Relaxed structures from a DFT study of S on C's site in B4C (Cm)

They can include metastable forms and reference structures, such as a clean host or a free molecule. Learned potentials proposed many of the starting structures, and made any amorphous part.

A periodic cell (B96C23S, charge -2), relaxed in DD-RSH-CAM:
120
Lattice="-4.8622 0 8.8409 -8.7521 -5.594 -0.0004 8.7521 -5.594 0.0004" pbc="T T T"
B -4.349 -8.402 0.007
B -0.001 -5.585 0.022
C 1.731 -5.576 0
B 0.93 -9.742 0.451
B -3.482 -6.952 0.514
B 0.887 -7.012 0.538
B 5.26 -6.964 0.519
B -3.488 -4.24 0.51
B 5.275 -4.233 0.535
B 0.898 -1.446 0.499
B 0.877 -4.143 0.553
B -0.509 -10.248 1.338
B -1.965 -9.276 1.348
B -1.976 -7.479 1.344
B -6.332 -6.511 1.302
B -6.313 -4.705 1.268
B -1.986 -1.912 1.345
B -4.915 -7.485 1.416
B 3.807 -7.483 1.411
B -0.556 -6.486 1.449
B 2.386 -6.47 1.359
B -0.563 -4.675 1.449
B 2.384 -4.664 1.378
B -4.924 -3.703 1.398
B -1.989 -3.707 1.353
B 3.828 -3.695 1.444
B -0.547 -0.91 1.376
B 1.063 -9.707 2.162
B 0.993 -1.436 2.248
B -3.42 -6.962 2.269
B 0.96 -6.998 2.291
B 5.316 -6.975 2.258
B -3.434 -4.22 2.264
B 5.348 -4.219 2.272
B 0.916 -4.126 2.329
B -8.585 -5.572 2.66
B -6.851 -5.583 2.711
B -2.533 -8.364 2.796
B 1.848 -5.57 2.817
B -2.558 -2.81 2.796
B -4.337 -8.393 2.902
B 0.03 -5.58 2.926
B -4.362 -2.797 2.889
C 5.416 -5.601 3.022
C 1.043 -8.366 3.053
C -3.303 -5.588 3.103
C 0.978 -2.743 3.169
B -4.642 -5.598 3.589
B -0.284 -8.705 3.675
B 4.208 -5.643 3.775
B -0.326 -2.459 3.873
C -1.676 -8.297 4.132
C -5.991 -5.597 4.076
C 2.787 -5.609 4.119
C -1.695 -2.851 4.107
S -9.139 -4.833 4.182
C -5.09 -8.395 4.395
B 1.909 -8.409 4.407
B -2.449 -5.576 4.444
C -0.71 -5.596 4.411
C -5.103 -2.812 4.393
B 1.933 -2.797 4.431
B 6.09 -5.684 4.47
B -1.924 -9.653 4.937
B -5.956 -6.963 4.951
B -1.593 -6.989 4.95
B 2.784 -6.976 4.955
B -5.93 -4.233 4.952
B -1.572 -4.167 4.954
B 2.802 -4.247 4.957
B -1.63 -1.466 4.953
B -4.454 -9.286 5.779
B -4.44 -7.487 5.761
B -8.836 -6.651 5.828
B -0.072 -6.506 5.774
B -0.06 -4.708 5.771
B -4.424 -3.705 5.778
B -4.461 -1.933 5.784
B -3.098 -10.347 5.879
B -7.381 -7.529 5.911
B 1.357 -7.506 5.865
B -3.018 -6.484 5.878
B -8.629 -4.81 5.928
B -3.002 -4.681 5.881
B -7.327 -3.729 5.948
B 1.378 -3.723 5.874
B -3.083 -0.974 5.885
B -10.221 -4.203 6.641
B -5.861 -6.966 6.704
B -1.497 -7.022 6.7
B 2.877 -6.984 6.696
B -5.821 -4.224 6.713
B -1.487 -4.188 6.709
B 2.888 -4.224 6.702
B -1.517 -1.49 6.703
B -4.982 -8.383 7.215
B -9.42 -5.661 7.221
B -0.616 -5.604 7.223
B -4.981 -2.806 7.224
B -6.764 -8.402 7.348
B -11.193 -5.659 7.311
B -2.413 -5.595 7.351
B -6.756 -2.8 7.351
C -1.328 -8.422 7.494
C -5.728 -5.594 7.536
C 3.033 -5.606 7.504
C -1.344 -2.849 7.557
B -7.115 -5.574 7.892
B -2.67 -8.382 7.956
B 1.689 -5.597 7.987
B -2.688 -2.8 7.997
C -4.006 -8.357 8.474
C -8.43 -5.602 8.487
C 0.352 -5.594 8.502
C -4.032 -2.803 8.5
C -7.487 -8.381 8.824
B -13.579 -5.595 8.796
C -11.858 -5.618 8.777
B -9.223 -2.805 8.821
C -7.491 -2.809 8.821
